Relaxed surfaces of LiSbF6 (Fm-3m)

Miller indices refer to the conventional cell with roughly a = 7.7 Å. A slab's termination, or an adsorbate's site, needn't be the most stable one. Unless it was free, the lattice is the bulk crystal's, which may come from another functional.

A (100) slab (18 F, 3 Li and 3 Sb atoms), relaxed in r2SCAN+rVV10:
24
Lattice="5.4834 0 0 0 5.4834 0 0 0 25.8098" pbc="T T F"
F 0 0 7.078
Sb 0 0 8.938
F 1.344 1.344 8.97
F 4.14 1.344 8.97
F 1.344 4.14 8.97
F 4.14 4.14 8.97
Li 2.742 2.742 9.129
F 0 0 10.835
F 2.742 2.742 11.021
Li 0 0 12.905
F 1.407 1.407 12.905
F 4.076 1.407 12.905
Sb 2.742 2.742 12.905
F 1.407 4.076 12.905
F 4.076 4.076 12.905
F 2.742 2.742 14.789
F 0 0 14.975
Li 2.742 2.742 16.681
F 1.344 1.344 16.84
F 4.14 1.344 16.84
F 1.344 4.14 16.84
F 4.14 4.14 16.84
Sb 0 0 16.872
F 0 0 18.732

A (210) slab (36 F, 6 Li and 6 Sb atoms), relaxed in r2SCAN+rVV10:
48
Lattice="7.7547 0 0 -3.8774 8.6701 0 0 0 26.3266" pbc="T T F"
F 0 2.362 7.132
F 0 0.015 8.496
F 3.877 5.665 8.823
Sb 0 1.83 8.916
F 1.922 1.864 8.95
F 5.833 1.864 8.95
Li 3.877 1.898 9.215
F 0 3.662 9.45
F 3.877 3.427 10.249
F 3.877 0.448 10.423
Sb 3.877 5.292 10.643
Li 0 5.099 10.747
F -1.975 5.286 10.675
F 1.975 5.286 10.675
F 0 1.383 10.769
F 3.877 7.125 11.107
F 0 6.855 11.793
F 0 3.923 12.232
Li 0 0.041 12.282
F 1.992 0.027 12.278
Sb 3.877 0.016 12.269
F 5.763 0.027 12.278
F 3.877 4.796 12.47
F 3.877 1.853 12.715
F 0 1.615 13.612
F 3.877 7.342 13.856
F 1.885 3.441 14.049
Li 3.877 3.427 14.045
F 5.869 3.441 14.049
Sb 0 3.452 14.058
F 0 8.215 14.095
F 0 5.283 14.533
F 3.877 5.013 15.22
F 3.877 2.085 15.558
Li 0 7.039 15.579
Sb 3.877 6.846 15.684
F -1.975 6.852 15.652
F 1.975 6.852 15.652
F 0 3.02 15.904
F 0 0.041 16.078
F 0 8.476 16.877
Li 0 1.57 17.111
F 1.955 1.604 17.377
Sb 3.877 1.638 17.411
F 5.799 1.604 17.377
F 3.877 6.473 17.504
F 3.877 3.453 17.83
F 3.877 1.106 19.194

A (110) slab (24 F, 4 Li and 4 Sb atoms), relaxed in r2SCAN+rVV10:
32
Lattice="5.4834 0 0 0 7.7547 0 0 0 25.1745" pbc="T T F"
F 1.391 0 7.087
F 4.093 0 7.087
Sb 2.742 0 8.363
F 2.742 1.927 8.414
F 2.742 5.828 8.414
Li 2.742 3.877 8.733
F 1.438 0 9.751
F 4.046 0 9.751
F 1.312 3.877 9.92
F 4.171 3.877 9.92
Li 0 0 11.068
F 0 1.994 11.256
Sb 0 3.877 11.286
F 0 5.761 11.256
F 1.394 0 12.578
F 4.09 0 12.578
F 1.348 3.877 12.597
F 4.135 3.877 12.597
Sb 2.742 0 13.888
F 2.742 1.883 13.919
F 2.742 5.872 13.919
Li 2.742 3.877 14.106
F 1.429 0 15.255
F 4.054 0 15.255
F 1.304 3.877 15.424
F 4.18 3.877 15.424
Li 0 0 16.442
F 0 1.951 16.76
Sb 0 3.877 16.811
F 0 5.804 16.76
F 1.351 3.877 18.088
F 4.133 3.877 18.088

A (111) slab (36 F, 6 Li and 6 Sb atoms), relaxed in r2SCAN+rVV10 with the first 18 atoms held:
48
Lattice="5.4834 0 0 0 9.4976 0 0 0 27.7116" pbc="T T F"
Li 0 3.166 11.617
Li 2.742 7.915 11.617
F 0 1.541 12.766
F 1.407 3.978 12.766
F 4.076 3.978 12.766
F 2.742 6.29 12.766
F 1.335 8.727 12.766
F 4.149 8.727 12.766
Sb 0 0 13.856
Sb 2.742 4.749 13.856
F 1.335 0.771 14.946
F 4.149 0.771 14.946
F 2.742 3.208 14.946
F 1.407 5.519 14.946
F 4.076 5.519 14.946
F 0 7.956 14.946
Li 2.742 1.583 16.094
Li 0 6.332 16.094
Li 0 9.28 7.899
F 2.742 2.92 7.972
F 0 7.515 7.98
F 1.434 0.682 8.432
F 4.05 0.682 8.432
F 1.349 5.292 8.606
F 4.134 5.292 8.606
Sb 2.742 1.714 9.376
Sb 0 6.257 9.449
F 1.375 2.621 10.306
F 4.109 2.621 10.306
F 1.308 7.368 10.289
F 4.175 7.368 10.289
F 2.742 0.377 10.702
F 0 5.103 10.939
F 0 4.395 16.773
F 2.742 9.12 17.01
F 1.308 2.129 17.423
F 4.175 2.129 17.423
F 1.375 6.876 17.405
F 4.109 6.876 17.405
Sb 0 3.24 18.263
Sb 2.742 7.783 18.336
F 1.349 4.205 19.106
F 4.134 4.205 19.106
F 1.434 8.815 19.28
F 4.05 8.815 19.28
F 0 1.983 19.732
F 2.742 6.578 19.74
Li 0 0.217 19.813

A (100) slab (30 F, 5 Li and 5 Sb atoms), relaxed in r2SCAN+rVV10 with the first 10 atoms held:
40
Lattice="5.4834 0 0 0 5.4834 0 0 0 33.5645" pbc="T T F"
F 2.742 2.742 14.792
F 0 0 14.895
Sb 0 0 16.782
F 1.335 1.335 16.782
F 4.149 1.335 16.782
Li 2.742 2.742 16.782
F 1.335 4.149 16.782
F 4.149 4.149 16.782
F 0 0 18.67
F 2.742 2.742 18.772
F 0 0 7.067
Sb 0 0 8.925
F 1.343 1.343 8.961
F 4.14 1.343 8.961
F 1.343 4.14 8.961
F 4.14 4.14 8.961
Li 2.742 2.742 9.136
F 0 0 10.823
F 2.742 2.742 11.022
Li 0 0 12.848
F 1.407 1.407 12.898
F 4.076 1.407 12.898
Sb 2.742 2.742 12.909
F 1.407 4.076 12.898
F 4.076 4.076 12.898
Li 0 0 20.717
F 1.407 1.407 20.666
F 4.076 1.407 20.666
Sb 2.742 2.742 20.656
F 1.407 4.076 20.666
F 4.076 4.076 20.666
F 2.742 2.742 22.543
F 0 0 22.742
Li 2.742 2.742 24.429
Sb 0 0 24.639
F 1.343 1.343 24.603
F 4.14 1.343 24.603
F 1.343 4.14 24.603
F 4.14 4.14 24.603
F 0 0 26.498
